Relaxed crystal structures

ZnGaAsS (R3m), relaxed in r2SCAN:
{"group": "R3m", "cell": {"a": 3.922, "c": 19.163}, "sites": [["Zn", "3a", 0, 0, 0], ["Ga", "3a", 0, 0, 0.4974], ["As", "3a", 0, 0, 0.8732], ["S", "3a", 0, 0, 0.3748]]}

Pr3GaSe2 (Immm), relaxed in r2SCAN:
{"group": "Immm", "cell": {"a": 4.219, "b": 6.072, "c": 13.168}, "sites": [["Pr", "2a", 0, 0, 0], ["Pr", "4i", 0, 0, 0.3337], ["Ga", "2d", 0.5, 0, 0.5], ["Se", "4j", 0.5, 0, 0.1673]]}

Pr3GaSe2 (C2/m), relaxed in r2SCAN:
{"group": "C2/m", "cell": {"a": 7.438, "b": 12.845, "c": 7.512, "beta": 109.14}, "sites": [["Ga", "4g", 0, 0.1677, 0], ["Se", "2b", 0, 0.5, 0], ["Se", "2c", 0, 0, 0.5], ["Se", "4h", 0, 0.6642, 0.5], ["Pr", "4i", 0.2446, 0, 0.2444], ["Pr", "8j", 0.2497, 0.332, 0.2454]]}
